Relaxed structures from a DFT study of O on Si's site at the extrinsic stacking fault on (111) in SiC (F-43m)

They can include metastable forms and reference structures, such as a clean host or a free molecule. Learned potentials proposed many of the starting structures, and made any amorphous part.

A guest at one site (C120OSi119), relaxed in r2SCAN:
240
Lattice="9.2414 -5.3355 0 0 10.671 0 0 0 25.1666" pbc="T T T"
C 4.62 -2.664 1.878
C 7.7 -2.665 1.877
C 0 0.004 1.878
C 3.081 0.004 1.878
C 6.161 0.003 1.878
C 1.541 2.671 1.878
C 4.622 2.671 1.877
C 7.703 2.671 1.878
C 0.001 5.338 1.88
C 3.081 5.338 1.879
C 6.161 5.338 1.878
C 1.541 8.007 1.878
Si 6.16 -3.555 2.506
Si 1.541 -0.887 2.506
Si 4.621 -0.887 2.506
Si 7.701 -0.888 2.507
Si 0 1.781 2.506
Si 3.081 1.781 2.506
Si 6.162 1.78 2.506
Si 1.541 4.448 2.508
Si 4.621 4.448 2.507
Si 7.702 4.448 2.506
Si 0.001 7.116 2.507
Si 3.08 7.116 2.507
C 4.621 -0.894 4.395
C 7.702 -0.895 4.395
C 0 1.774 4.395
C 3.081 1.774 4.395
C 6.163 1.773 4.395
C 1.541 4.441 4.396
C 4.621 4.44 4.395
C 7.701 4.441 4.395
C 0.001 7.109 4.395
C 3.08 7.109 4.395
C 6.16 7.108 4.395
C 1.541 9.777 4.395
Si 6.162 -1.786 5.023
Si 1.541 0.884 5.023
Si 4.622 0.883 5.023
Si 7.704 0.882 5.023
Si 6.161 3.55 5.023
Si 0.001 3.55 5.025
Si 3.081 3.55 5.025
Si 1.541 6.218 5.024
Si 4.619 6.217 5.023
Si 7.701 6.218 5.023
Si 0.001 8.887 5.023
Si 3.081 8.887 5.023
C 6.162 -1.793 6.911
C 1.541 0.877 6.912
C 4.622 0.876 6.911
C 7.705 0.874 6.911
C 0.001 3.543 6.914
C 3.08 3.543 6.914
C 6.161 3.543 6.911
C 1.541 6.211 6.913
C 4.617 6.209 6.911
C 7.701 6.212 6.911
C 0.001 8.88 6.911
C 3.081 8.88 6.911
Si 7.703 -2.683 7.541
Si 3.082 -0.013 7.539
Si 6.164 -0.014 7.537
Si 1.541 2.653 7.543
Si 4.62 2.653 7.541
Si 7.702 2.651 7.537
Si 0.004 5.319 7.545
Si 3.077 5.319 7.545
Si 6.159 5.321 7.537
Si 1.541 7.989 7.539
Si 4.62 7.987 7.537
Si 0 10.658 7.539
C 7.704 -2.689 9.43
C 3.083 -0.02 9.427
C 6.166 -0.02 9.421
C 1.541 2.644 9.433
C 4.618 2.647 9.43
C 7.702 2.643 9.421
C 0.007 5.31 9.438
C 3.074 5.31 9.438
C 6.157 5.316 9.421
C 9.24 5.316 9.427
C 1.541 7.982 9.425
C 4.621 7.978 9.421
Si 4.627 -0.915 10.047
Si 7.696 4.421 10.047
Si 7.704 -0.91 10.062
Si 0.004 1.757 10.068
Si 3.078 1.757 10.068
Si 6.16 1.757 10.058
Si 1.541 4.409 10.086
Si 4.619 4.425 10.062
Si 0.002 7.091 10.061
Si 3.08 7.091 10.061
Si 6.163 7.092 10.058
Si 1.541 9.759 10.055
C 4.636 -0.924 11.929
C 7.687 4.412 11.929
C 1.541 9.756 11.945
C 7.706 -0.913 11.953
C 0.001 1.748 11.968
C 3.08 1.748 11.968
C 6.157 1.754 11.951
C 1.541 4.386 12.006
C 4.617 4.423 11.953
C 0.002 7.085 11.954
C 3.079 7.085 11.954
C 6.166 7.089 11.951
Si 7.703 -2.688 12.583
Si 3.089 -0.035 12.557
Si 6.164 -0.025 12.574
Si 4.62 2.647 12.583
Si 7.699 2.642 12.574
Si 0.002 5.307 12.589
Si 3.08 5.307 12.589
Si 6.159 5.311 12.574
Si 9.234 5.301 12.557
Si 1.541 7.981 12.576
Si 4.624 7.977 12.574
Si 1.541 2.583 12.655
C 3.293 -0.135 14.375
C 9.03 5.2 14.375
C 7.701 -2.674 14.469
C 6.184 -0.015 14.46
C 7.694 2.636 14.46
C 4.622 2.661 14.469
C 0.007 5.32 14.473
C 3.074 5.32 14.473
C 6.139 5.32 14.46
C 1.541 7.984 14.46
C 4.629 7.972 14.46
C 1.541 2.632 14.632
Si 6.157 -1.787 15.093
Si 9.217 -1.776 15.137
Si 4.645 0.888 15.087
Si 7.707 0.875 15.096
Si 6.166 3.549 15.093
Si 3.105 3.56 15.137
Si 1.541 6.214 15.102
Si 4.616 6.211 15.096
Si 7.678 6.223 15.087
Si 0.001 8.865 15.09
Si 3.08 8.865 15.09
O 1.54 1.264 15.356
C 1.54 1.04 16.898
C 7.686 -4.417 16.974
C 3.074 -1.752 16.977
C 6.157 -1.757 16.987
C 9.224 -1.739 17.016
C 4.636 0.918 16.974
C 7.703 0.915 16.989
C 3.099 3.597 17.016
C 6.166 3.579 16.987
C 1.541 6.245 16.995
C 4.62 6.25 16.989
C 0.008 8.919 16.977
Si 9.24 -5.285 17.543
Si 3.082 0.05 17.542
Si 4.617 -2.64 17.609
Si 7.691 -2.645 17.62
Si 6.164 0.022 17.609
Si 9.235 0.035 17.625
Si 4.631 2.691 17.62
Si 7.706 2.695 17.609
Si 1.541 2.756 17.641
Si 3.087 5.371 17.625
Si 6.158 5.358 17.609
Si 1.541 8.029 17.611
C 4.617 -2.641 19.496
C 7.696 -2.645 19.503
C 0.016 0.039 19.455
C 3.066 0.039 19.455
C 6.161 0.025 19.496
C 9.24 0.028 19.509
C 1.541 2.703 19.512
C 4.626 2.69 19.503
C 7.706 2.694 19.496
C 3.082 5.364 19.509
C 6.162 5.361 19.496
C 1.541 8.028 19.497
Si 6.157 -3.533 20.127
Si 1.541 -0.859 20.104
Si 4.612 -0.859 20.107
Si 7.699 -0.866 20.129
Si 0 1.805 20.121
Si 3.082 1.805 20.121
Si 6.166 1.802 20.127
Si 1.541 4.48 20.139
Si 4.624 4.47 20.129
Si 7.71 4.477 20.107
Si 0.002 7.141 20.13
Si 3.08 7.141 20.13
C 6.158 -3.538 22.014
C 1.541 -0.867 21.999
C 4.615 -0.866 22.001
C 7.7 -0.871 22.015
C 0 1.796 22.009
C 3.081 1.796 22.009
C 6.164 1.797 22.014
C 1.541 4.467 22.021
C 4.623 4.465 22.015
C 7.708 4.469 22.001
C 0.001 7.134 22.016
C 3.08 7.134 22.016
Si 7.701 -4.428 22.638
Si 3.079 -1.758 22.636
Si 6.157 -1.759 22.637
Si 1.541 0.907 22.637
Si 4.621 0.908 22.638
Si 7.703 0.907 22.643
Si -0.001 3.574 22.642
Si 3.082 3.574 22.642
Si 6.166 3.576 22.637
Si 1.541 6.244 22.646
Si 4.62 6.242 22.643
Si 0.003 8.913 22.636
C 7.701 -4.435 24.527
C 3.08 -1.765 24.526
C 6.158 -1.766 24.526
C 1.541 0.901 24.526
C 4.622 0.901 24.527
C 7.702 0.9 24.53
C 0 3.567 24.529
C 3.082 3.567 24.529
C 6.164 3.569 24.526
C 1.541 6.237 24.532
C 4.62 6.236 24.53
C 0.001 8.906 24.526
Si 4.619 -2.657 25.156
Si 7.7 -2.658 25.155
Si 0 0.011 25.156
Si 3.081 0.011 25.156
Si 6.161 0.01 25.157
Si 1.541 2.677 25.157
Si 4.623 2.678 25.155
Si 7.703 2.678 25.156
Si 0.001 5.345 25.158
Si 3.081 5.345 25.158
Si 6.162 5.346 25.157
Si 1.541 8.015 25.156

A guest at one site (C120OSi119), relaxed in r2SCAN:
240
Lattice="9.2414 -5.3355 0 0 10.671 0 0 0 25.1666" pbc="T T T"
C 4.621 -2.668 1.88
C 7.701 -2.668 1.881
C 0 0 1.88
C 3.081 0 1.88
C 6.161 0 1.88
C 1.54 2.668 1.88
C 4.621 2.668 1.88
C 7.701 2.668 1.88
C 0 5.336 1.88
C 3.081 5.336 1.88
C 6.161 5.335 1.88
C 1.541 8.004 1.88
Si 6.161 -3.557 2.506
Si 1.54 -0.889 2.506
Si 4.621 -0.889 2.506
Si 7.701 -0.889 2.506
Si 0 1.779 2.507
Si 3.081 1.779 2.506
Si 6.161 1.779 2.506
Si 1.54 4.447 2.506
Si 4.621 4.446 2.506
Si 7.701 4.446 2.506
Si 0 7.114 2.506
Si 3.081 7.114 2.506
C 6.161 -3.557 4.393
C 1.541 -0.889 4.393
C 4.62 -0.889 4.392
C 7.701 -0.889 4.393
C 0 1.779 4.393
C 3.081 1.779 4.393
C 6.162 1.778 4.393
C 1.541 4.446 4.393
C 4.622 4.446 4.393
C 7.702 4.446 4.393
C 0.001 7.114 4.393
C 3.081 7.114 4.393
Si 7.701 -4.446 5.019
Si 3.081 -1.779 5.019
Si 6.16 -1.778 5.018
Si 1.541 0.889 5.019
Si 4.621 0.89 5.019
Si 7.702 0.889 5.019
Si 0 3.557 5.019
Si 3.082 3.557 5.019
Si 6.162 3.557 5.02
Si 1.541 6.225 5.02
Si 4.621 6.224 5.019
Si 0.001 8.892 5.019
C 7.701 -4.446 6.906
C 3.081 -1.779 6.906
C 6.159 -1.777 6.904
C 1.541 0.889 6.905
C 4.622 0.89 6.906
C 7.703 0.89 6.906
C 0 3.557 6.906
C 3.082 3.557 6.906
C 6.162 3.556 6.908
C 1.542 6.225 6.908
C 4.621 6.224 6.906
C 0.001 8.891 6.906
Si 7.699 -2.666 7.528
Si 0.001 -0.001 7.529
Si 3.082 -0.001 7.532
Si 6.162 0.001 7.532
Si 1.542 2.668 7.529
Si 4.622 2.667 7.534
Si 7.702 2.667 7.534
Si 0.001 5.336 7.533
Si 3.082 5.335 7.534
Si 6.161 5.335 7.533
Si 1.541 8.003 7.534
Si 4.621 8.002 7.532
C 7.696 -2.665 9.411
C 0.002 -0.001 9.414
C 3.084 -0.002 9.418
C 6.164 0.003 9.417
C 1.542 2.667 9.414
C 4.622 2.667 9.422
C 7.703 2.668 9.422
C 0.002 5.336 9.42
C 3.082 5.334 9.422
C 6.161 5.334 9.42
C 1.542 8.003 9.422
C 4.62 7.999 9.417
Si 9.236 -3.554 10.029
Si 1.544 -0.889 10.049
Si 4.628 -0.893 10.046
Si 7.702 -0.888 10.05
Si 3.082 1.775 10.049
Si 1.541 4.445 10.049
Si 7.703 4.447 10.049
Si 6.16 7.113 10.05
Si 6.163 1.779 10.056
Si 4.621 4.445 10.055
Si 0.002 7.115 10.055
Si 3.081 7.112 10.056
C 9.226 -3.548 11.908
C 1.543 -0.884 11.943
C 4.636 -0.898 11.93
C 7.703 -0.886 11.942
C 3.078 1.774 11.943
C 1.538 4.441 11.944
C 4.621 4.443 11.949
C 7.704 4.451 11.944
C 0.003 7.116 11.949
C 6.159 7.111 11.942
C 6.165 1.783 11.952
C 3.079 7.109 11.952
Si 0.004 0.025 12.532
Si 1.521 2.652 12.532
Si 7.693 -2.663 12.564
Si 3.092 -0.006 12.56
Si 6.166 0.003 12.573
Si 4.617 2.664 12.575
Si 7.709 2.678 12.575
Si 0.001 5.335 12.571
Si 3.075 5.324 12.575
Si 6.162 5.335 12.571
Si 1.542 8.008 12.575
Si 4.621 7.998 12.573
C 3.298 -0.125 14.384
C 0.022 0.162 14.416
C 1.411 2.568 14.415
C 7.67 -2.649 14.455
C 6.192 0.015 14.461
C 4.616 2.658 14.463
C 7.734 2.721 14.462
C 0.006 5.336 14.458
C 3.05 5.281 14.462
C 6.164 5.33 14.458
C 1.547 8.012 14.463
C 4.623 7.969 14.461
O 1.221 1.074 14.815
Si 7.678 -4.408 15.101
Si 6.147 -1.77 15.094
Si 9.197 -1.777 15.101
Si 4.645 0.89 15.102
Si 7.726 0.915 15.095
Si 3.038 3.468 15.102
Si 6.162 3.562 15.096
Si 1.536 6.221 15.096
Si 4.611 6.191 15.095
Si 3.092 8.872 15.102
Si 0.056 8.974 15.102
C 7.696 -4.44 16.99
C 6.159 -1.777 16.988
C 9.234 -1.776 16.99
C 4.63 0.889 16.99
C 7.707 0.897 16.987
C 3.07 3.544 16.988
C 6.158 3.557 16.988
C 1.539 6.227 16.988
C 4.617 6.216 16.987
C 0.006 8.909 16.988
C 3.086 8.885 16.99
C 1.544 0.887 17.239
Si 7.697 -2.665 17.621
Si 3.098 -0.01 17.615
Si 6.166 0.002 17.615
Si 1.532 2.679 17.635
Si 4.618 2.663 17.616
Si 7.704 2.675 17.61
Si 0 5.339 17.616
Si 3.076 5.33 17.61
Si 6.158 5.334 17.617
Si 9.228 5.338 17.635
Si 1.543 8.009 17.616
Si 4.622 7.998 17.615
C 7.7 -2.667 19.506
C 3.092 -0.006 19.516
C 6.164 0 19.502
C 1.536 2.681 19.527
C 4.619 2.668 19.502
C 7.701 2.671 19.5
C 0 5.339 19.504
C 3.078 5.335 19.5
C 6.158 5.335 19.504
C 9.228 5.333 19.527
C 1.539 8.005 19.502
C 4.623 8.001 19.502
Si 9.239 -3.555 20.14
Si 1.541 -0.887 20.133
Si 4.627 -0.893 20.136
Si 7.702 -0.888 20.132
Si 3.079 1.777 20.133
Si 6.161 1.779 20.128
Si 9.24 1.782 20.13
Si 4.618 4.446 20.13
Si 7.694 4.444 20.141
Si 1.539 4.454 20.141
Si 3.08 7.114 20.128
Si 6.161 7.113 20.132
C 6.161 -3.558 22.02
C 9.239 -3.556 22.025
C 1.54 -0.889 22.021
C 4.624 -0.891 22.022
C 7.702 -0.889 22.02
C 3.08 1.779 22.021
C 6.16 1.779 22.017
C 4.619 4.446 22.018
C 7.696 4.445 22.026
C 1.539 4.452 22.026
C -0.001 7.116 22.018
C 3.08 7.115 22.017
Si 3.081 -1.778 22.645
Si 6.163 -1.779 22.648
Si 1.54 0.89 22.647
Si 4.621 0.889 22.645
Si 7.701 0.89 22.645
Si 0 3.559 22.649
Si 3.079 3.558 22.647
Si 6.158 3.556 22.648
Si 9.24 3.558 22.647
Si 1.54 6.228 22.648
Si 4.62 6.225 22.645
Si 7.7 6.224 22.649
C 7.7 -4.446 24.535
C 3.081 -1.778 24.533
C 6.162 -1.779 24.534
C 1.54 0.89 24.534
C 4.621 0.889 24.533
C 7.701 0.89 24.532
C 0 3.558 24.535
C 3.08 3.557 24.534
C 6.159 3.556 24.534
C 1.54 6.227 24.534
C 4.62 6.225 24.532
C 0 8.893 24.534
Si 4.621 -2.668 25.159
Si 7.701 -2.668 25.161
Si 0 0 25.16
Si 3.081 0 25.159
Si 6.161 0 25.159
Si 1.54 2.668 25.16
Si 4.62 2.667 25.16
Si 7.701 2.668 25.159
Si 0 5.337 25.16
Si 3.08 5.336 25.159
Si 6.16 5.335 25.16
Si 1.54 8.005 25.16

A guest at one site (C120OSi119), relaxed in r2SCAN:
240
Lattice="9.2414 -5.3355 0 0 10.671 0 0 0 25.1666" pbc="T T T"
C 7.702 -2.67 1.882
C 3.081 -0.004 1.881
C 6.161 -0.003 1.881
C 9.24 -0.001 1.879
C 1.54 2.665 1.879
C 4.621 2.665 1.879
C 7.701 2.666 1.882
C 3.081 5.332 1.876
C 6.163 5.335 1.879
C 1.54 8 1.881
C 4.621 8 1.881
C 0 10.668 1.881
Si 4.621 -0.893 2.508
Si 7.701 -0.891 2.508
Si 0.001 1.776 2.507
Si 3.081 1.775 2.504
Si 6.161 1.776 2.507
Si 1.539 4.445 2.501
Si 4.623 4.445 2.501
Si 7.702 4.444 2.508
Si -0.001 7.112 2.508
Si 3.081 7.109 2.504
Si 6.162 7.112 2.508
Si 1.54 9.778 2.508
C 6.163 -3.559 4.397
C 4.621 -0.894 4.396
C 7.701 -0.891 4.397
C 0.001 1.775 4.396
C 3.081 1.776 4.389
C 6.16 1.775 4.396
C 9.24 1.777 4.397
C 1.537 4.446 4.385
C 4.624 4.446 4.385
C 7.701 4.444 4.397
C 3.081 7.106 4.388
C 1.54 9.777 4.396
Si 6.163 -1.781 5.027
Si 1.543 0.885 5.02
Si 4.619 0.885 5.02
Si 7.7 0.887 5.025
Si 0.002 3.555 5.018
Si 3.081 3.561 4.998
Si 6.16 3.555 5.018
Si 9.24 3.554 5.027
Si 1.539 6.222 5.019
Si 4.622 6.222 5.019
Si 7.703 6.222 5.025
Si 3.081 8.881 5.016
C 7.704 -4.449 6.914
C 6.167 -1.781 6.917
C 1.546 0.888 6.909
C 4.615 0.888 6.909
C 7.698 0.887 6.914
C 0.006 3.556 6.909
C 3.081 3.572 6.872
C 6.155 3.556 6.909
C 9.236 3.555 6.917
C 1.537 6.222 6.907
C 4.625 6.222 6.907
C 3.081 8.872 6.895
Si 7.714 -2.671 7.541
Si 0.005 -0.001 7.542
Si 3.081 -0.015 7.527
Si 6.156 -0.001 7.542
Si 1.563 2.675 7.499
Si 4.598 2.675 7.499
Si 7.688 2.665 7.541
Si 0 5.333 7.537
Si 3.081 5.343 7.53
Si 6.161 5.333 7.537
Si 1.536 7.998 7.54
Si 4.625 7.998 7.54
C 7.764 -2.67 9.429
C 3.081 -0.254 9.35
C 0.011 -0.003 9.43
C 6.15 -0.003 9.43
C 9.238 -0.007 9.425
C 1.691 2.729 9.382
C 4.47 2.729 9.382
C 7.639 2.665 9.429
C 6.165 5.328 9.425
C 3.081 5.37 9.422
C 1.512 7.982 9.428
C 4.65 7.982 9.428
O 3.081 2.146 9.779
Si 6.195 -3.567 10.062
Si 4.633 -0.912 10.069
Si 7.706 -0.889 10.063
Si 0.098 1.769 10.069
Si 6.063 1.769 10.069
Si 9.207 1.768 10.062
Si 7.696 4.446 10.063
Si 1.562 4.484 10.067
Si 4.6 4.484 10.067
Si 3.081 7.128 10.061
Si 1.528 9.759 10.069
C 6.171 -3.56 11.954
C 4.625 -0.899 11.957
C 7.7 -0.888 11.955
C 0.017 1.779 11.955
C 6.144 1.779 11.955
C 9.232 1.776 11.954
C 7.703 4.447 11.955
C 1.543 4.452 11.956
C 4.619 4.452 11.956
C 3.081 7.115 11.955
C 1.536 9.772 11.957
C 3.081 1.773 12.204
Si 7.709 -2.668 12.577
Si 0.006 -0.002 12.583
Si 3.081 -0.021 12.581
Si 6.155 -0.002 12.583
Si 9.238 0 12.583
Si 1.535 2.679 12.601
Si 4.626 2.679 12.601
Si 7.694 2.667 12.577
Si 3.081 5.338 12.587
Si 6.164 5.336 12.583
Si 1.536 7.998 12.581
Si 4.625 7.998 12.581
C 7.703 -2.668 14.466
C 0.001 0 14.468
C 3.081 -0.014 14.482
C 6.16 0 14.468
C 9.239 0 14.47
C 1.531 2.677 14.492
C 4.63 2.677 14.492
C 7.699 2.668 14.466
C 3.081 5.336 14.472
C 6.163 5.336 14.47
C 1.539 7.999 14.468
C 4.622 7.999 14.468
Si 7.703 -4.445 15.101
Si 6.161 -1.78 15.099
Si 9.236 -1.775 15.111
Si 1.542 0.888 15.103
Si 4.619 0.888 15.103
Si 7.7 0.89 15.101
Si 3.081 3.558 15.11
Si 6.167 3.561 15.111
Si 1.539 6.223 15.103
Si 4.623 6.223 15.103
Si 0 8.891 15.099
Si 3.081 8.884 15.107
C 7.702 -4.446 16.994
C 6.161 -1.78 16.993
C 9.238 -1.777 17.001
C 1.54 0.888 16.996
C 4.621 0.888 16.996
C 7.701 0.89 16.994
C 3.081 3.557 17
C 6.165 3.559 17.001
C 1.539 6.223 16.995
C 4.622 6.223 16.995
C 0.001 8.891 16.993
C 3.081 8.887 16.998
Si 7.7 -2.668 17.622
Si 0.001 -0.001 17.619
Si 3.081 -0.003 17.619
Si 6.161 -0.001 17.619
Si 9.24 0 17.622
Si 1.539 2.667 17.621
Si 4.622 2.667 17.621
Si 7.703 2.667 17.622
Si 3.081 5.335 17.622
Si 6.163 5.336 17.622
Si 1.54 8.001 17.621
Si 4.621 8.001 17.621
C 7.7 -2.669 19.508
C 3.081 -0.002 19.506
C 6.161 -0.002 19.506
C 1.54 2.666 19.507
C 4.621 2.666 19.507
C 7.702 2.666 19.508
C 0 5.335 19.508
C 3.081 5.335 19.507
C 6.161 5.335 19.508
C 1.54 8.002 19.507
C 4.622 8.002 19.507
C 0 10.67 19.506
Si 6.161 -3.558 20.135
Si 4.621 -0.891 20.133
Si 7.701 -0.891 20.134
Si 0 1.777 20.133
Si 3.081 1.777 20.133
Si 6.161 1.777 20.133
Si 1.54 4.445 20.133
Si 4.621 4.445 20.133
Si 7.702 4.445 20.134
Si 0 7.113 20.135
Si 3.081 7.113 20.134
Si 1.54 9.78 20.133
C 4.621 -0.891 22.02
C 7.701 -0.891 22.021
C 0 1.777 22.02
C 3.081 1.776 22.02
C 6.161 1.777 22.02
C 1.54 4.445 22.02
C 4.621 4.445 22.02
C 7.701 4.445 22.021
C 0 7.113 22.021
C 3.081 7.112 22.02
C 6.161 7.113 22.021
C 1.54 9.78 22.02
Si 6.161 -1.78 22.647
Si 1.54 0.887 22.646
Si 4.621 0.887 22.646
Si 7.701 0.888 22.647
Si 0 3.555 22.646
Si 3.081 3.555 22.646
Si 6.161 3.555 22.646
Si 1.54 6.223 22.647
Si 4.621 6.223 22.647
Si 7.702 6.223 22.647
Si 0 8.891 22.647
Si 3.081 8.891 22.647
C 7.702 -4.448 24.534
C 6.161 -1.78 24.534
C 1.54 0.887 24.534
C 4.621 0.887 24.534
C 7.701 0.888 24.534
C 0 3.555 24.533
C 3.081 3.554 24.532
C 6.161 3.555 24.533
C 1.54 6.223 24.533
C 4.621 6.223 24.533
C 0 8.891 24.534
C 3.081 8.89 24.534
Si 7.702 -2.669 25.161
Si 3.081 -0.003 25.16
Si 6.161 -0.002 25.161
Si 1.54 2.665 25.159
Si 4.621 2.665 25.159
Si 7.701 2.666 25.161
Si -0.001 5.334 25.159
Si 3.081 5.333 25.157
Si 6.162 5.334 25.159
Si 1.54 8.001 25.16
Si 4.621 8.001 25.16
Si 0 10.669 25.161

A guest at one site (C120OSi119), relaxed in r2SCAN:
240
Lattice="9.2414 -5.3355 0 0 10.671 0 0 0 25.1666" pbc="T T T"
C 7.685 -2.674 1.878
C 3.064 -0.007 1.879
C 6.144 -0.004 1.878
C 9.228 -0.007 1.879
C 1.525 2.66 1.879
C 4.605 2.661 1.881
C 7.685 2.66 1.883
C 3.067 5.326 1.878
C 6.145 5.328 1.883
C 9.222 5.326 1.882
C 1.525 7.995 1.878
C 4.606 7.998 1.879
Si 9.223 -3.566 2.506
Si 4.604 -0.894 2.508
Si 7.683 -0.895 2.503
Si 3.064 1.771 2.509
Si 6.143 1.772 2.512
Si 9.226 1.77 2.508
Si 1.526 4.437 2.508
Si 4.605 4.437 2.512
Si 7.68 4.436 2.517
Si 3.065 7.104 2.503
Si 6.145 7.108 2.508
Si 1.522 9.773 2.506
C 9.217 -3.569 4.392
C 4.598 -0.896 4.396
C 7.676 -0.895 4.388
C 3.059 1.768 4.398
C 6.137 1.769 4.403
C 9.221 1.767 4.396
C 1.521 4.433 4.396
C 4.598 4.433 4.403
C 7.669 4.43 4.412
C 3.061 7.098 4.388
C 6.139 7.105 4.396
C 1.516 9.769 4.392
Si 6.138 -1.786 5.022
Si 9.213 -1.787 5.011
Si 1.516 0.877 5.019
Si 4.596 0.882 5.032
Si 7.679 0.88 5.024
Si 3.06 3.543 5.032
Si 9.217 3.544 5.027
Si 1.521 6.211 5.022
Si 4.6 6.213 5.024
Si 7.676 6.213 5.027
Si 3.057 8.875 5.011
Si 6.124 3.538 5.051
C 6.134 -1.786 6.91
C 9.201 -1.784 6.888
C 1.513 0.876 6.903
C 4.59 0.876 6.927
C 7.676 0.881 6.911
C 3.051 3.54 6.927
C 9.213 3.543 6.914
C 1.519 6.208 6.91
C 4.599 6.21 6.911
C 7.673 6.21 6.914
C 3.054 8.863 6.888
C 6.106 3.527 6.966
Si 7.674 -2.677 7.535
Si 3.05 -0.024 7.517
Si 6.139 -0.008 7.543
Si 9.216 -0.01 7.534
Si 1.502 2.657 7.517
Si 3.061 5.323 7.543
Si 9.217 5.324 7.536
Si 1.516 7.987 7.535
Si 4.597 7.989 7.534
Si 4.544 2.625 7.615
Si 7.672 2.654 7.551
Si 6.133 5.32 7.551
C 3.066 -0.252 9.335
C 1.314 2.784 9.335
C 7.667 -2.676 9.422
C 6.152 -0.003 9.43
C 9.214 0.012 9.42
C 7.682 2.665 9.435
C 3.072 5.333 9.43
C 6.148 5.323 9.435
C 9.221 5.326 9.421
C 1.514 7.98 9.422
C 4.616 7.976 9.42
C 4.586 2.65 9.593
Si 4.628 -0.91 10.048
Si 1.524 4.466 10.047
Si 9.214 -3.571 10.051
Si 7.694 -0.897 10.054
Si 6.172 1.759 10.098
Si 9.223 1.776 10.057
Si 7.689 4.441 10.063
Si 4.608 4.469 10.098
Si 3.068 7.114 10.054
Si 6.148 7.103 10.057
Si 1.513 9.768 10.051
O 3.402 1.965 10.319
C 1.557 -0.869 11.937
C 4.65 -0.888 11.934
C 7.719 -0.881 11.948
C 0.024 1.786 11.937
C 3.208 1.854 11.86
C 1.555 4.474 11.934
C 3.095 7.129 11.948
C 6.181 -3.545 11.95
C 6.201 1.783 11.977
C 4.643 4.482 11.977
C 7.715 4.456 11.955
C 0.019 7.128 11.95
Si 3.122 0.024 12.504
Si 1.58 2.694 12.504
Si 4.639 -2.659 12.57
Si 7.724 -2.657 12.569
Si 0.019 0.013 12.571
Si 6.183 0.003 12.58
Si 4.694 2.712 12.602
Si 7.732 2.68 12.586
Si 0.015 5.35 12.57
Si 3.092 5.356 12.58
Si 6.185 5.359 12.586
Si 1.559 8.021 12.569
C 3.104 0.033 14.415
C 1.579 2.674 14.415
C 4.639 -2.655 14.456
C 7.723 -2.658 14.455
C 0.019 0.013 14.456
C 6.18 0.007 14.463
C 4.648 2.685 14.472
C 7.723 2.681 14.469
C 0.019 5.348 14.456
C 3.095 5.351 14.463
C 6.182 5.351 14.469
C 1.558 8.02 14.455
Si 7.722 -4.433 15.094
Si 3.099 -1.756 15.072
Si 6.181 -1.769 15.092
Si 1.563 0.904 15.07
Si 4.64 0.902 15.085
Si 7.72 0.899 15.094
Si 0.027 3.565 15.072
Si 3.099 3.571 15.085
Si 6.187 3.574 15.103
Si 1.556 6.241 15.092
Si 4.637 6.239 15.094
Si 0.02 8.907 15.094
C 7.715 -4.437 16.985
C 3.094 -1.763 16.971
C 6.176 -1.771 16.983
C 1.556 0.9 16.97
C 4.633 0.898 16.979
C 7.714 0.897 16.985
C 0.019 3.564 16.971
C 3.092 3.566 16.979
C 6.175 3.567 16.991
C 1.552 6.237 16.983
C 4.632 6.235 16.985
C 0.014 8.903 16.985
Si 4.632 -2.657 17.606
Si 7.717 -2.659 17.607
Si 0.015 0.01 17.607
Si 3.092 0.011 17.605
Si 6.172 0.008 17.609
Si 1.554 2.675 17.605
Si 4.632 2.676 17.609
Si 7.715 2.676 17.613
Si 0.014 5.342 17.606
Si 3.091 5.345 17.609
Si 6.173 5.346 17.613
Si 1.554 8.015 17.607
C 4.626 -2.661 19.494
C 7.709 -2.661 19.495
C 0.008 0.006 19.495
C 3.086 0.006 19.494
C 6.166 0.006 19.496
C 1.546 2.672 19.494
C 4.626 2.673 19.496
C 7.708 2.673 19.499
C 0.007 5.339 19.494
C 3.086 5.34 19.496
C 6.167 5.342 19.499
C 1.548 8.009 19.495
Si 6.166 -3.551 20.124
Si 1.546 -0.884 20.124
Si 4.625 -0.884 20.124
Si 7.706 -0.884 20.124
Si 0.005 1.783 20.124
Si 3.085 1.783 20.124
Si 6.166 1.783 20.125
Si 1.545 4.45 20.124
Si 4.626 4.451 20.125
Si 7.707 4.452 20.125
Si 0.006 7.118 20.124
Si 3.086 7.119 20.124
C 6.16 -3.555 22.012
C 9.24 -3.556 22.013
C 1.539 -0.888 22.013
C 4.619 -0.887 22.012
C 7.7 -0.887 22.013
C 3.079 1.779 22.012
C 6.16 1.78 22.013
C 1.539 4.447 22.012
C 4.62 4.447 22.013
C 7.7 4.448 22.013
C 0 7.115 22.012
C 3.08 7.115 22.013
Si 7.699 -4.445 22.641
Si 3.078 -1.778 22.641
Si 6.158 -1.777 22.641
Si 9.239 -1.778 22.641
Si 1.537 0.889 22.642
Si 4.618 0.89 22.641
Si 7.699 0.89 22.641
Si 3.078 3.557 22.641
Si 6.159 3.558 22.642
Si 9.239 3.557 22.641
Si 1.539 6.225 22.641
Si 4.619 6.226 22.641
C 6.153 -1.78 24.529
C 9.233 -1.781 24.529
C 1.53 0.886 24.53
C 4.612 0.887 24.529
C 7.693 0.887 24.53
C 3.072 3.553 24.529
C 6.153 3.554 24.531
C 9.233 3.553 24.53
C 1.533 6.221 24.529
C 4.613 6.222 24.53
C 7.692 6.222 24.53
C 3.072 8.89 24.529
Si 7.691 -2.671 25.157
Si 3.07 -0.003 25.158
Si 6.151 -0.002 25.157
Si 9.233 -0.004 25.158
Si 1.531 2.664 25.158
Si 4.611 2.664 25.159
Si 7.692 2.664 25.16
Si 3.072 5.331 25.157
Si 6.151 5.332 25.16
Si 9.23 5.331 25.159
Si 1.531 7.999 25.157
Si 4.612 8.001 25.158
